Relaxed structures from a DFT study of Ru at the Σ5 (310)[001] symmetric tilt grain boundary in fcc Rh

They can include metastable forms and reference structures, such as a clean host or a free molecule. Learned potentials proposed many of the starting structures, and made any amorphous part.

A bicrystal and its third vector (Rh151Ru), relaxed in r2SCAN:
152
Lattice="7.6012 6.0093 -0.0032 -7.6012 6.0093 -0.0031 -0.0001 -0.0123 23.543" pbc="T T T"
Rh -1.901 2.795 0.588
Rh 1.899 2.793 0.584
Rh -1.903 8.802 0.584
Rh 1.897 8.804 0.584
Rh -0.003 0.891 0.989
Rh -3.803 6.897 0.989
Rh -0.001 6.9 0.989
Rh 3.798 6.906 0.986
Rh -5.703 5.11 1.775
Rh -1.902 5.11 1.775
Rh 1.898 5.109 1.77
Rh 5.699 5.109 1.773
Rh -3.803 3.302 2.271
Rh -0.001 3.303 2.268
Rh 3.798 3.301 2.273
Rh -0.003 9.313 2.268
Rh -1.902 1.505 2.856
Rh 1.896 1.506 2.854
Rh -1.901 7.515 2.854
Rh 1.897 7.515 2.853
Rh -3.803 5.7 3.49
Rh -0.001 5.698 3.487
Rh 3.798 5.704 3.48
Rh -0.003 11.707 3.487
Rh -1.903 3.897 4.117
Rh 1.9 3.896 4.116
Rh -1.905 9.905 4.116
Rh 1.898 9.906 4.114
Rh -0.007 2.1 4.683
Rh -3.803 8.109 4.685
Rh 0.003 8.11 4.683
Rh 3.798 8.108 4.689
Rh -5.704 6.324 5.262
Rh -1.902 6.324 5.265
Rh 1.901 6.319 5.265
Rh 5.696 6.319 5.265
Rh -3.803 4.507 5.888
Rh 0 4.512 5.889
Rh 3.798 4.497 5.907
Rh -0.004 10.521 5.889
Rh -1.901 2.7 6.514
Rh 1.908 2.707 6.517
Rh -1.913 8.716 6.517
Rh 1.897 8.709 6.51
Rh 0.003 0.916 7.083
Rh -3.803 6.933 7.088
Rh -0.007 6.925 7.083
Rh 3.799 6.925 7.082
Rh -5.704 5.129 7.665
Rh -1.901 5.129 7.665
Rh 1.91 5.116 7.664
Rh 5.687 5.116 7.667
Rh -3.803 3.324 8.291
Rh -0.006 3.324 8.288
Ru 3.799 3.326 8.31
Rh 0.002 9.334 8.288
Rh -1.904 1.507 8.921
Rh 1.909 1.519 8.908
Rh -1.913 7.528 8.908
Rh 1.9 7.516 8.918
Rh -3.803 5.716 9.509
Rh 0.003 5.722 9.505
Rh 3.799 5.709 9.501
Rh -0.007 11.731 9.505
Rh -1.901 3.916 10.01
Rh 1.907 3.912 10.006
Rh -1.911 9.921 10.006
Rh 1.897 9.925 10.007
Rh -3.803 8.149 10.745
Rh -0.002 2.119 10.767
Rh -0.002 8.128 10.767
Rh 3.799 8.149 10.781
Rh -5.702 6.233 11.183
Rh -1.904 6.233 11.186
Rh 1.9 6.232 11.188
Rh 5.697 6.232 11.188
Rh -1.9 3.19 12.359
Rh 1.898 3.184 12.358
Rh -1.902 9.194 12.358
Rh 1.896 9.199 12.356
Rh -3.803 5.093 12.752
Rh 0 5.09 12.752
Rh 3.799 5.091 12.761
Rh -0.004 11.1 12.752
Rh -5.703 6.879 13.541
Rh -1.903 6.879 13.544
Rh 1.899 6.881 13.545
Rh 5.698 6.881 13.545
Rh -0.002 2.679 14.041
Rh -3.803 8.69 14.043
Rh -0.002 8.689 14.041
Rh 3.798 8.689 14.039
Rh -1.902 4.475 14.625
Rh 1.898 4.475 14.622
Rh -1.902 10.485 14.622
Rh 1.898 10.484 14.622
Rh -0.003 0.282 15.256
Rh -3.803 6.29 15.256
Rh -0.002 6.291 15.256
Rh 3.798 6.291 15.257
Rh -1.903 2.085 15.888
Rh 1.898 2.084 15.884
Rh -1.902 8.094 15.884
Rh 1.898 8.094 15.885
Rh -3.803 3.88 16.463
Rh -0.002 3.88 16.46
Rh 3.798 3.881 16.463
Rh -0.002 9.889 16.46
Rh -5.703 5.668 17.036
Rh -1.903 5.668 17.036
Rh 1.898 5.668 17.034
Rh 5.699 5.668 17.037
Rh -0.002 1.469 17.658
Rh -3.803 7.478 17.657
Rh -0.002 7.478 17.658
Rh 3.798 7.479 17.658
Rh -1.903 3.279 18.285
Rh 1.898 3.279 18.282
Rh -1.903 9.289 18.282
Rh 1.898 9.289 18.282
Rh -3.803 5.068 18.858
Rh -0.002 5.068 18.854
Rh 3.798 5.068 18.858
Rh -0.002 11.077 18.854
Rh -5.703 6.863 19.429
Rh -1.902 6.863 19.432
Rh 1.898 6.863 19.432
Rh 5.698 6.863 19.432
Rh -0.002 2.656 20.059
Rh -3.803 8.666 20.059
Rh -0.002 8.665 20.059
Rh 3.798 8.666 20.06
Rh -1.903 4.472 20.693
Rh 1.898 4.472 20.69
Rh -1.903 10.481 20.69
Rh 1.898 10.481 20.69
Rh -0.002 0.258 21.275
Rh -3.803 6.267 21.276
Rh -0.003 6.268 21.275
Rh 3.798 6.268 21.277
Rh -1.903 2.067 21.78
Rh 1.898 2.066 21.776
Rh -1.903 8.076 21.776
Rh 1.898 8.076 21.776
Rh -0.003 3.857 22.548
Rh -0.002 9.866 22.548
Rh -3.803 3.857 22.551
Rh 3.798 3.857 22.552
Rh -5.704 5.76 22.964
Rh -1.902 5.76 22.964
Rh 1.897 5.76 22.96
Rh 5.7 5.76 22.963
